Relaxed structures: Ia-3 Lu2O3(100) on Pa-3 MgTe2(100)

1 cell of Lu2O3(100) on 2 of MgTe2(100), with [010] along [011]; the film is strained by −2.7% and −2.7% in the plane and +2.9% along its normal. The learned potential PET-MAD placed the film on the substrate, for up to three pairs of terminations. DFT then relaxed up to 6 Å on each side of the interface, with the rest of the substrate held and the rest of the film rigid, and the same atoms of each slab alone.

The interface (64 Lu, 28 Mg, 96 O and 56 Te atoms), relaxed in r2SCAN+rVV10:
244
Lattice="7.0431 7.0431 0 -7.0431 7.0431 0 0 0 60.48" pbc="T T F"
Te -0.823 2.591 6.81
Te -2.69 6.107 6.814
Te 4.353 6.107 6.814
Te -0.823 9.634 6.81
Mg -3.384 3.488 7.886
Mg -0.136 7.017 7.89
Mg 6.907 7.017 7.89
Mg -3.384 10.531 7.886
Te 0.804 4.244 8.34
Te -4.318 7.76 8.341
Te 2.725 7.76 8.341
Te 0.804 11.287 8.34
Te -0.826 0.832 10.478
Te -2.698 4.352 10.474
Te 4.345 4.352 10.474
Te -0.826 7.875 10.478
Mg 0.043 3.551 11.159
Mg -3.567 7.072 11.161
Mg 3.476 7.072 11.161
Mg 0.043 10.594 11.159
Te 2.724 2.724 11.999
Te -6.246 6.246 11.999
Te 0.797 6.246 11.999
Te 2.724 9.767 11.999
Te -0.798 2.724 13.926
Te -2.724 6.246 13.926
Te 4.319 6.246 13.926
Te -0.797 9.767 13.926
Mg 0 0 14.723
Mg -3.521 3.522 14.723
Mg 3.522 3.522 14.723
Mg 0 7.043 14.723
Te 0.797 4.319 15.521
Te -4.319 7.841 15.521
Te 2.724 7.841 15.521
Te 0.797 11.362 15.521
Te -0.797 0.798 17.447
Te -2.724 4.319 17.447
Te 4.319 4.319 17.447
Te -0.797 7.841 17.447
Mg 0 3.522 18.245
Mg -3.521 7.043 18.245
Mg 3.521 7.043 18.245
Mg 0 10.565 18.245
Te 2.724 2.724 19.042
Te -6.246 6.246 19.042
Te 0.797 6.246 19.042
Te 2.724 9.767 19.042
Te -0.798 2.724 20.969
Te -2.724 6.246 20.969
Te 4.319 6.246 20.969
Te -0.797 9.767 20.969
Mg 0 0 21.766
Mg -3.521 3.522 21.766
Mg 3.522 3.522 21.766
Mg 0 7.043 21.766
Te 0.797 4.319 22.564
Te -4.319 7.841 22.564
Te 2.724 7.841 22.564
Te 0.797 11.362 22.564
Te -0.797 0.798 24.49
Te -2.724 4.319 24.49
Te 4.319 4.319 24.49
Te -0.797 7.841 24.49
Mg -3.531 7.072 25.217
Mg -0.043 3.537 25.309
Mg 3.539 7.031 25.311
Mg -0.001 10.516 25.321
Te 2.648 2.73 25.983
Te 0.845 13.23 25.952
Te 0.812 6.242 26.105
Te 2.763 9.769 26.164
Te -2.788 6.383 27.817
Te -0.681 2.602 28.089
Te -0.857 9.899 28.123
Te 4.357 6.17 28.429
Mg 3.284 3.479 28.616
Mg -6.734 7.019 28.574
Mg -3.53 3.801 28.804
Mg -0.001 6.845 28.875
Te -4.199 7.894 29.669
Te 2.65 7.97 29.664
Te 0.693 11.473 29.827
Te 0.789 4.111 29.895
O -2.607 4.181 30.392
O -1.013 7.157 30.402
Lu -1.259 8.915 31.447
Lu -2.292 2.456 31.501
Lu -1.819 5.678 31.709
Lu 5.268 5.681 31.807
O 5.578 7.756 32.431
O -2.092 10.646 32.433
O -3.809 5.682 32.713
O 0.214 5.697 32.701
O 0.326 9.153 32.684
O 3.161 9.267 32.731
O -1.724 3.814 33.014
O -1.862 7.588 32.985
O 3.635 5.842 33.057
O -0.175 12.571 33.088
Lu -3.711 3.958 33.929
Lu 0.129 7.423 33.901
Lu 3.705 7.714 34.007
Lu -0.245 10.684 33.995
Lu -0.136 0.315 34.083
Lu 3.606 4.017 34.069
Lu -0.011 4.262 34.141
Lu -3.558 7.123 34.142
O -0.12 2.292 35.067
O 1.957 7.335 35.112
O -3.46 9.09 35.068
O 1.496 11.084 35.118
O 1.867 4.172 35.35
O 5.331 7.121 35.4
O -5.439 7.211 35.353
O -1.867 11.298 35.396
O -3.199 5.556 35.457
O -0.382 5.829 35.451
O -0.267 8.987 35.482
O 3.722 9.425 35.5
Lu 1.732 2.17 36.264
Lu 1.728 9.21 36.302
Lu -1.581 1.951 36.646
Lu -5.083 5.453 36.647
Lu 1.502 5.926 36.645
Lu -1.999 9.428 36.644
Lu -1.789 5.69 37.042
Lu 5.254 5.687 37.014
O -1.974 3.689 37.811
O 3.249 5.501 37.812
O -1.605 7.689 37.812
O 0.216 12.92 37.813
O 0.296 2.103 37.913
O 1.65 7.784 37.909
O -3.876 9.277 37.912
O 1.813 10.638 37.909
O 0.075 5.521 38.221
O -3.654 5.86 38.222
O 5.079 7.546 38.222
O -1.614 10.876 38.222
Lu -0.028 0.408 39.279
Lu -0.272 3.696 39.281
Lu -3.55 3.929 39.28
Lu 3.492 3.929 39.279
Lu 3.25 7.217 39.278
Lu -0.029 7.451 39.281
Lu -3.307 7.685 39.282
Lu 0.216 11.206 39.279
O 1.557 4.025 40.338
O -5.136 7.358 40.337
O 3.597 9.041 40.338
O -0.135 9.382 40.338
O 3.818 5.622 40.646
O -0.353 12.8 40.647
O -0.273 1.978 40.747
O -1.87 4.262 40.652
O -1.709 7.117 40.651
O 1.549 7.212 40.749
O -3.307 9.398 40.747
O 1.917 11.212 40.748
Lu 1.733 2.168 41.569
Lu 1.731 9.211 41.576
Lu -2.019 2.4 41.916
Lu 1.961 5.456 41.912
Lu -5.541 5.923 41.911
Lu -1.561 8.979 41.916
Lu -1.789 5.69 42.259
Lu 5.253 5.689 42.252
O -3.795 5.501 43.08
O 0.216 5.877 43.081
O 5.438 7.689 43.08
O -1.974 10.732 43.079
O 1.813 3.595 43.177
O -5.393 7.784 43.177
O 0.296 9.146 43.18
O 3.167 9.277 43.18
O -1.614 3.833 43.49
O 3.389 5.86 43.49
O -1.964 7.546 43.49
O 0.075 12.564 43.489
Lu -0.029 0.408 44.548
Lu -3.551 3.929 44.547
Lu 3.493 3.929 44.548
Lu 0.216 4.163 44.546
Lu -3.794 7.217 44.546
Lu -0.028 7.451 44.547
Lu 3.736 7.685 44.549
Lu -0.272 10.739 44.549
O -0.135 2.339 45.605
O 1.908 7.358 45.605
O -3.447 9.041 45.605
O 1.557 11.068 45.606
O -3.225 5.622 45.913
O -0.353 5.757 45.914
O 5.335 7.117 45.919
O -1.87 11.305 45.919
O 1.917 4.168 46.016
O -5.494 7.212 46.016
O -0.273 9.022 46.014
O 3.737 9.398 46.014
Lu 1.732 2.167 46.824
Lu 1.733 9.21 46.849
Lu -1.562 1.933 47.203
Lu -5.11 5.48 47.209
Lu 1.533 5.898 47.208
Lu -2.018 9.443 47.204
Lu 5.254 5.688 47.535
Lu -1.788 5.689 47.573
O 0.32 2.012 48.414
O 3.271 5.446 48.376
O -3.899 9.366 48.416
O 0.194 12.973 48.374
O -1.921 3.681 48.498
O -1.656 7.698 48.498
O 1.649 7.769 48.475
O 1.816 10.65 48.476
O 4.992 7.569 48.738
O -1.526 10.849 48.739
O 0.057 5.554 48.785
O -3.633 5.825 48.786
Lu -0.022 3.575 49.754
Lu -3.626 3.857 49.788
Lu 0.05 7.519 49.787
Lu -3.557 7.798 49.753
Lu 3.283 7.118 49.881
Lu 0.182 11.296 49.88
Lu -0.235 0.443 50.009
Lu 3.702 3.887 50.015
O 1.699 4.114 50.781
O -5.279 7.26 50.776
O 3.384 9.032 50.79
O 0.09 9.387 50.797
O 3.878 5.643 51.245
O -0.425 12.772 51.237
O -0.249 2.167 51.253
O -3.322 9.202 51.255
O 1.381 7.142 51.487
O 2.101 11.28 51.498
Lu 1.739 9.206 51.977
Lu 1.739 2.163 52.428
Lu 2.168 5.343 52.38
Lu -5.757 6.027 52.378
O 1.863 3.844 53.62
O -5.43 7.527 53.622

The strained slab of Ia-3 Lu2O3(100) alone (64 Lu and 96 O atoms), relaxed in r2SCAN+rVV10:
160
Lattice="7.0431 7.0431 0 -7.0431 7.0431 0 0 0 38.4" pbc="T T F"
O -1.922 4.045 7.598
O -1.661 7.354 7.595
Lu -2.23 2.522 8.8
Lu -1.792 5.701 8.792
Lu -1.349 8.879 8.801
Lu 5.25 5.704 9.204
O 5.609 7.765 9.685
O -2.153 10.683 9.681
O -3.777 5.695 9.937
O 0.193 5.708 9.937
O 0.332 9.172 9.96
O 3.133 9.273 9.957
O -1.752 3.764 10.389
O 3.649 5.882 10.406
O -1.831 7.636 10.39
O -0.19 12.565 10.404
Lu -3.736 3.976 11.166
Lu 0.153 7.426 11.167
Lu 3.701 7.788 11.303
Lu -0.242 10.659 11.303
Lu -0.129 0.341 11.385
Lu 3.589 4.02 11.385
Lu -0.038 4.296 11.41
Lu -3.544 7.106 11.41
O -0.11 2.307 12.353
O 1.974 7.352 12.405
O -3.473 9.096 12.351
O 1.486 11.094 12.405
O 1.858 4.187 12.639
O -5.441 7.215 12.639
O -3.207 5.547 12.736
O -0.376 5.855 12.736
O 5.334 7.144 12.687
O -1.874 11.301 12.687
O -0.258 8.996 12.782
O 3.717 9.45 12.782
Lu 1.73 2.18 13.548
Lu 1.73 9.223 13.594
Lu -1.581 1.971 13.931
Lu -5.082 5.46 13.93
Lu 1.499 5.942 13.93
Lu -2.002 9.432 13.931
Lu -1.792 5.702 14.318
Lu 5.252 5.701 14.3
O -1.976 3.701 15.099
O 3.247 5.513 15.1
O -1.607 7.701 15.1
O 0.214 12.932 15.101
O 0.295 2.115 15.201
O 1.648 7.796 15.197
O -3.878 9.289 15.2
O 1.812 10.65 15.197
O 0.073 5.533 15.509
O -3.656 5.872 15.51
O 5.078 7.558 15.51
O -1.616 10.888 15.51
Lu -0.03 0.42 16.567
Lu -0.274 3.708 16.569
Lu -3.551 3.941 16.568
Lu 3.49 3.941 16.567
Lu 3.248 7.229 16.566
Lu -0.03 7.463 16.568
Lu -3.309 7.697 16.57
Lu 0.214 11.218 16.567
O 1.555 4.037 17.626
O -5.137 7.37 17.625
O 3.595 9.053 17.626
O -0.136 9.394 17.626
O -1.871 4.274 17.94
O 3.817 5.634 17.934
O -1.71 7.13 17.939
O -0.355 12.812 17.935
O -0.274 1.991 18.035
O 1.547 7.224 18.037
O -3.308 9.41 18.035
O 1.915 11.224 18.036
Lu 1.731 2.18 18.857
Lu 1.729 9.223 18.864
Lu -2.021 2.412 19.204
Lu 1.959 5.468 19.2
Lu -5.543 5.935 19.199
Lu -1.563 8.991 19.204
Lu -1.791 5.702 19.546
Lu 5.252 5.702 19.54
O -3.796 5.513 20.367
O 0.214 5.889 20.369
O 5.436 7.701 20.368
O -1.976 10.744 20.367
O 1.812 3.607 20.464
O -5.395 7.796 20.464
O 0.295 9.158 20.468
O 3.165 9.289 20.468
O -1.616 3.845 20.778
O 3.387 5.872 20.778
O -1.966 7.558 20.778
O 0.073 12.576 20.777
Lu -0.031 0.42 21.836
Lu -3.553 3.941 21.834
Lu 3.492 3.941 21.836
Lu 0.214 4.175 21.834
Lu -3.795 7.229 21.834
Lu -0.03 7.463 21.834
Lu 3.735 7.697 21.837
Lu -0.274 10.751 21.837
O -0.136 2.351 22.893
O 1.906 7.37 22.893
O -3.448 9.053 22.893
O 1.555 11.08 22.894
O -3.226 5.634 23.201
O -0.355 5.769 23.202
O 5.333 7.13 23.207
O -1.871 11.317 23.207
O 1.915 4.181 23.304
O -5.496 7.224 23.304
O -0.274 9.034 23.302
O 3.735 9.41 23.302
Lu 1.731 2.179 24.112
Lu 1.731 9.222 24.137
Lu -1.564 1.946 24.491
Lu -5.112 5.492 24.497
Lu 1.531 5.91 24.496
Lu -2.02 9.455 24.492
Lu 5.253 5.7 24.823
Lu -1.789 5.701 24.861
O 0.318 2.024 25.702
O 3.27 5.458 25.664
O -3.9 9.378 25.704
O 0.192 12.985 25.662
O -1.923 3.693 25.786
O -1.658 7.71 25.786
O 1.647 7.782 25.763
O 1.814 10.662 25.764
O 4.99 7.581 26.026
O -1.528 10.861 26.027
O 0.055 5.566 26.073
O -3.635 5.837 26.074
Lu -0.023 3.588 27.041
Lu -3.559 7.81 27.041
Lu -3.628 3.869 27.076
Lu 0.049 7.531 27.075
Lu 3.281 7.13 27.169
Lu 0.18 11.308 27.168
Lu -0.237 0.455 27.297
Lu 3.7 3.899 27.303
O 1.697 4.126 28.069
O -5.281 7.272 28.064
O 3.382 9.044 28.078
O 0.088 9.399 28.085
O -0.251 2.179 28.541
O 3.876 5.656 28.533
O -3.324 9.214 28.543
O -0.427 12.784 28.525
O 1.379 7.154 28.775
O 2.099 11.292 28.786
Lu 1.737 9.218 29.265
Lu 1.737 2.175 29.716
Lu 2.166 5.355 29.668
Lu -5.759 6.039 29.666
O 1.861 3.857 30.907
O -5.431 7.54 30.91

The interface (64 Lu, 28 Mg, 96 O and 56 Te atoms), relaxed in r2SCAN+rVV10:
244
Lattice="7.0431 7.0431 0 -7.0431 7.0431 0 0 0 60.48" pbc="T T F"
Te -0.823 2.591 6.828
Te -2.69 6.107 6.832
Te 4.353 6.107 6.832
Te -0.823 9.634 6.828
Mg -3.384 3.488 7.904
Mg -0.136 7.017 7.908
Mg 6.907 7.017 7.908
Mg -3.384 10.531 7.904
Te 0.804 4.244 8.358
Te -4.318 7.76 8.359
Te 2.725 7.76 8.359
Te 0.804 11.287 8.358
Te -0.826 0.832 10.496
Te -2.698 4.352 10.493
Te 4.345 4.352 10.493
Te -0.826 7.875 10.496
Mg 0.043 3.551 11.177
Mg -3.567 7.072 11.179
Mg 3.476 7.072 11.179
Mg 0.043 10.594 11.177
Te 2.724 2.724 12.018
Te -6.246 6.246 12.018
Te 0.797 6.246 12.018
Te 2.724 9.767 12.018
Te -0.798 2.724 13.944
Te -2.724 6.246 13.944
Te 4.319 6.246 13.944
Te -0.797 9.767 13.944
Mg 0 0 14.742
Mg -3.521 3.522 14.742
Mg 3.522 3.522 14.742
Mg 0 7.043 14.742
Te 0.797 4.319 15.539
Te -4.319 7.841 15.539
Te 2.724 7.841 15.539
Te 0.797 11.362 15.539
Te -0.797 0.798 17.466
Te -2.724 4.319 17.466
Te 4.319 4.319 17.466
Te -0.797 7.841 17.466
Mg 0 3.522 18.263
Mg -3.521 7.043 18.263
Mg 3.521 7.043 18.263
Mg 0 10.565 18.263
Te 2.724 2.724 19.061
Te -6.246 6.246 19.061
Te 0.797 6.246 19.061
Te 2.724 9.767 19.061
Te -0.798 2.724 20.987
Te -2.724 6.246 20.987
Te 4.319 6.246 20.987
Te -0.797 9.767 20.987
Mg 0 0 21.785
Mg -3.521 3.522 21.785
Mg 3.522 3.522 21.785
Mg 0 7.043 21.785
Te 0.797 4.319 22.582
Te -4.319 7.841 22.582
Te 2.724 7.841 22.582
Te 0.797 11.362 22.582
Te -0.797 0.798 24.509
Te -2.724 4.319 24.509
Te 4.319 4.319 24.509
Te -0.797 7.841 24.509
Mg -3.493 7.002 25.238
Mg -0.027 3.52 25.294
Mg -0.011 10.54 25.294
Mg 3.497 7.043 25.356
Te -6.199 6.204 26.024
Te -4.349 9.7 25.983
Te 2.699 9.756 26.079
Te 0.742 6.259 26.197
Te -0.564 10.05 28.034
Te 4.372 6.529 28.158
Mg -3.265 10.683 28.333
Te -0.686 2.628 28.644
Te -2.768 5.546 28.611
Mg 0.17 7.409 28.83
Mg 0.178 13.882 28.774
Mg 2.287 10.567 29.012
Te -4.236 7.863 29.157
Te 1.239 4.468 29.518
Te 2.887 7.928 30.106
O -0.774 7.455 30.426
Te 0.409 11.804 30.75
Lu -1.403 5.776 31.563
Lu 2.358 2.504 31.666
Lu -1.21 1.933 31.855
Lu -0.826 8.978 31.892
O -0.796 3.998 32.542
O 1.123 12.397 32.532
O 5.836 7.055 32.593
O -3.008 8.855 32.557
O -3.057 5.594 32.745
O 1.147 8.985 32.671
O 0.796 1.825 32.816
O 2.493 4.146 32.846
O -0.881 7.171 33.113
O 4.296 9.155 33.167
O -1.042 10.604 33.256
Lu -6.524 6.925 33.883
Lu 0.904 10.722 33.954
Lu 0.758 3.763 34.098
Lu -2.533 3.997 34.069
Lu -2.843 7.256 34.064
Lu 4.425 7.27 34.121
Lu -2.897 10.563 34.121
Lu 0.915 7.549 34.185
O 0.664 5.647 35.131
O -4.765 7.378 35.076
O 4.405 5.341 35.166
O 2.743 10.676 35.175
O -0.921 3.413 35.435
O 2.703 7.478 35.433
O 6.032 7.571 35.405
O 0.539 12.331 35.418
O -2.446 8.912 35.458
O 0.457 9.091 35.472
O 2.332 3.492 35.563
O -2.537 5.713 35.556
Lu -4.543 5.496 36.332
Lu 2.538 5.483 36.353
Lu -0.778 5.259 36.699
Lu -4.29 8.77 36.682
Lu 2.314 9.244 36.695
Lu -1.171 12.747 36.679
Lu -0.976 1.97 37.03
Lu -1.003 9.01 37.04
O 1.017 2.153 37.852
O -4.428 6.914 37.948
O -1.173 7.008 37.85
O 4.05 8.821 37.851
O -0.804 11.008 37.851
O 2.452 11.103 37.948
O 1.098 5.422 37.952
O 3.969 5.553 37.951
O -1.162 3.822 38.261
O 6.231 7.152 38.261
O 0.876 8.84 38.26
O -2.853 9.179 38.261
Lu -2.992 3.493 39.317
Lu 0.774 3.727 39.318
Lu 0.53 7.015 39.32
Lu -2.748 7.248 39.319
Lu 4.294 7.248 39.318
Lu -6.026 7.482 39.318
Lu 0.773 10.771 39.319
Lu -2.505 11.004 39.32
O 2.709 3.635 40.376
O -2.645 5.317 40.377
O 2.358 7.344 40.377
O 0.667 12.701 40.376
O 0.448 2.034 40.686
O -1.068 7.581 40.691
O 4.62 8.941 40.685
O -0.907 10.437 40.69
O 0.529 5.298 40.785
O 4.538 5.674 40.786
O -4.325 7.488 40.787
O 2.35 10.531 40.788
Lu -4.511 5.488 41.615
Lu 2.534 5.488 41.608
Lu -4.739 9.242 41.95
Lu -1.217 5.719 41.954
Lu 2.763 8.776 41.951
Lu -0.759 12.298 41.955
Lu -0.988 1.966 42.291
Lu -0.987 9.009 42.297
O -0.804 3.965 43.119
O 5.871 7.008 43.118
O -2.993 8.821 43.118
O 1.017 9.196 43.12
O 2.452 4.06 43.215
O -3.075 5.553 43.218
O 2.615 6.914 43.215
O 1.098 12.465 43.219
O 0.876 1.797 43.528
O -0.812 7.152 43.529
O 4.19 9.179 43.528
O -1.162 10.865 43.529
Lu 0.773 3.727 44.587
Lu -2.505 3.961 44.588
Lu -6.513 7.015 44.587
Lu -2.749 7.248 44.585
Lu 4.295 7.248 44.587
Lu 1.017 7.482 44.585
Lu -2.992 10.536 44.585
Lu 0.774 10.77 44.585
O 4.398 5.317 45.644
O 0.667 5.658 45.644
O -4.685 7.344 45.645
O 2.709 10.678 45.644
O -0.907 3.394 45.958
O 5.975 7.581 45.958
O -2.423 8.941 45.952
O 0.448 9.076 45.953
O 2.35 3.488 46.055
O -2.505 5.674 46.053
O 2.718 7.488 46.054
O 0.529 12.341 46.053
Lu -4.518 5.478 46.911
Lu 2.546 5.481 46.899
Lu -0.768 5.254 47.227
Lu -4.329 8.789 47.235
Lu 2.329 9.236 47.252
Lu -1.212 12.749 47.253
Lu -0.941 1.969 47.601
Lu -1 9.027 47.57
O 1.033 2.218 48.427
O 1.091 5.407 48.449
O 4.077 8.788 48.418
O -0.796 11.005 48.431
O 3.968 5.579 48.523
O -4.459 6.922 48.494
O -1.184 7.027 48.474
O 2.456 11.088 48.568
O -1.241 3.864 48.755
O 6.311 7.094 48.797
O 0.863 8.854 48.84
O -2.869 9.179 48.78
Lu 0.587 6.903 49.751
Lu -2.898 7.239 49.805
Lu -2.928 3.464 49.94
Lu 4.443 7.282 49.929
Lu 0.752 10.722 49.904
Lu -2.683 10.967 49.897
Lu 0.613 3.714 50.088
Lu -6.087 7.639 50.06
O 2.373 7.309 50.834
O 2.573 3.804 50.92
O -2.785 5.37 50.852
O -0.011 2.032 51.032
O -0.988 10.364 51.249
O 0.343 5.528 51.306
O -4.301 7.522 51.35
O 4.453 8.926 51.304
O 0.631 12.749 51.264
O 4.551 5.662 51.414
O 2.183 10.562 51.624
Lu -4.383 5.602 52.067
Lu 2.3 5.577 52.131
Lu 2.816 8.629 52.418
Lu -0.92 12.009 52.383
O 2.73 6.971 53.618

The strained slab of Ia-3 Lu2O3(100) alone (64 Lu and 96 O atoms), relaxed in r2SCAN+rVV10:
160
Lattice="7.0431 7.0431 0 -7.0431 7.0431 0 0 0 38.4" pbc="T T F"
O -0.884 7.382 7.644
O 0.14 3.619 8.325
Lu -0.735 5.701 8.705
Lu 2.119 2.84 8.908
Lu -0.965 1.848 9.086
Lu -0.864 8.857 9.105
O -3.177 8.883 9.681
O -2.353 5.179 9.766
O 6.016 6.965 9.804
O 1.133 8.998 9.925
O 2.439 4.306 10.194
O 0.824 1.911 10.256
O -1.016 10.697 10.296
O -0.868 7.179 10.365
O 4.564 9.149 10.351
O -4.916 5.541 10.588
Lu -3.045 7.01 10.999
Lu 0.944 10.795 11.132
Lu -6.398 6.898 11.232
Lu 4.511 7.216 11.324
Lu -2.81 10.498 11.312
Lu -2.672 3.926 11.366
Lu 0.894 7.607 11.462
Lu 0.86 3.714 11.591
O 4.428 5.309 12.382
O 0.664 5.657 12.407
O -4.762 7.463 12.413
O 2.701 10.601 12.479
O 2.756 7.494 12.619
O -2.427 8.866 12.626
O -0.962 3.42 12.653
O -2.577 5.705 12.702
O 6.027 7.57 12.669
O 0.455 9.152 12.717
O 0.485 12.3 12.726
O 2.392 3.523 12.884
Lu -4.57 5.5 13.545
Lu 2.57 5.537 13.607
Lu -0.828 5.287 13.938
Lu -4.243 8.762 13.949
Lu -1.184 12.742 13.94
Lu 2.304 9.224 13.972
Lu -0.978 1.959 14.29
Lu -1.014 9.016 14.254
O 1.019 2.153 15.101
O -1.17 7.009 15.099
O 4.052 8.821 15.099
O -0.802 11.009 15.1
O 1.1 5.422 15.2
O 3.971 5.554 15.199
O -4.426 6.914 15.196
O 2.454 11.103 15.196
O -1.16 3.822 15.51
O 6.233 7.153 15.51
O 0.879 8.841 15.509
O -2.851 9.18 15.509
Lu -2.99 3.494 16.566
Lu 0.776 3.727 16.566
Lu 0.532 7.016 16.568
Lu -2.746 7.249 16.567
Lu 4.296 7.249 16.566
Lu -6.024 7.483 16.566
Lu 0.775 10.771 16.568
Lu -2.503 11.005 16.569
O 2.711 3.635 17.625
O -2.643 5.318 17.625
O 2.361 7.344 17.626
O 0.669 12.702 17.625
O 0.45 2.034 17.934
O -1.066 7.582 17.939
O 4.622 8.941 17.933
O -0.905 10.437 17.939
O 0.531 5.298 18.034
O 4.54 5.675 18.034
O -4.323 7.488 18.035
O 2.352 10.532 18.036
Lu -4.508 5.488 18.863
Lu 2.537 5.488 18.856
Lu -1.215 5.719 19.203
Lu 2.765 8.776 19.199
Lu -4.737 9.243 19.198
Lu -0.757 12.299 19.203
Lu -0.986 1.966 19.539
Lu -0.985 9.009 19.546
O -0.801 3.966 20.367
O 5.873 7.009 20.366
O -2.991 8.821 20.367
O 1.019 9.196 20.368
O 2.454 4.06 20.464
O -3.072 5.554 20.467
O 2.617 6.914 20.464
O 1.1 12.466 20.468
O 0.878 1.798 20.776
O -0.81 7.153 20.777
O 4.193 9.18 20.777
O -1.16 10.865 20.777
Lu 0.775 3.728 21.835
Lu -2.503 3.961 21.837
Lu -6.511 7.016 21.836
Lu -2.747 7.249 21.834
Lu 4.297 7.249 21.835
Lu 1.02 7.483 21.834
Lu -2.99 10.537 21.833
Lu 0.776 10.771 21.834
O 4.4 5.318 22.893
O 0.669 5.659 22.893
O -4.682 7.344 22.893
O 2.711 10.678 22.892
O -0.905 3.394 23.206
O 5.977 7.582 23.207
O -2.421 8.941 23.201
O 0.45 9.077 23.202
O 2.352 3.489 23.304
O -2.503 5.675 23.302
O 2.72 7.488 23.303
O 0.531 12.341 23.302
Lu 2.548 5.482 24.148
Lu -4.516 5.479 24.16
Lu -0.766 5.254 24.475
Lu -4.326 8.79 24.484
Lu 2.331 9.237 24.5
Lu -1.21 12.749 24.501
Lu -0.939 1.97 24.85
Lu -0.998 9.027 24.818
O 1.035 2.219 25.676
O 1.094 5.407 25.698
O -4.456 6.923 25.743
O -1.181 7.027 25.723
O 4.079 8.789 25.667
O -0.793 11.006 25.679
O 3.97 5.579 25.772
O 2.458 11.088 25.816
O -1.239 3.865 26.004
O 6.313 7.094 26.046
O -2.867 9.179 26.029
O 0.865 8.855 26.089
Lu 0.59 6.903 27
Lu -2.896 7.24 27.054
Lu -2.681 10.968 27.146
Lu -2.926 3.464 27.189
Lu 4.445 7.282 27.177
Lu 0.754 10.723 27.153
Lu 0.615 3.715 27.337
Lu -6.084 7.64 27.308
O -2.783 5.37 28.101
O 2.375 7.31 28.082
O 2.575 3.805 28.169
O -0.009 2.032 28.28
O -0.986 10.365 28.498
O 0.634 12.75 28.513
O 0.345 5.529 28.554
O -4.299 7.523 28.598
O 4.455 8.927 28.552
O 4.553 5.662 28.662
O 2.185 10.563 28.873
Lu -4.38 5.603 29.315
Lu 2.302 5.578 29.38
Lu -0.918 12.01 29.631
Lu 2.819 8.629 29.666
O 2.733 6.971 30.867
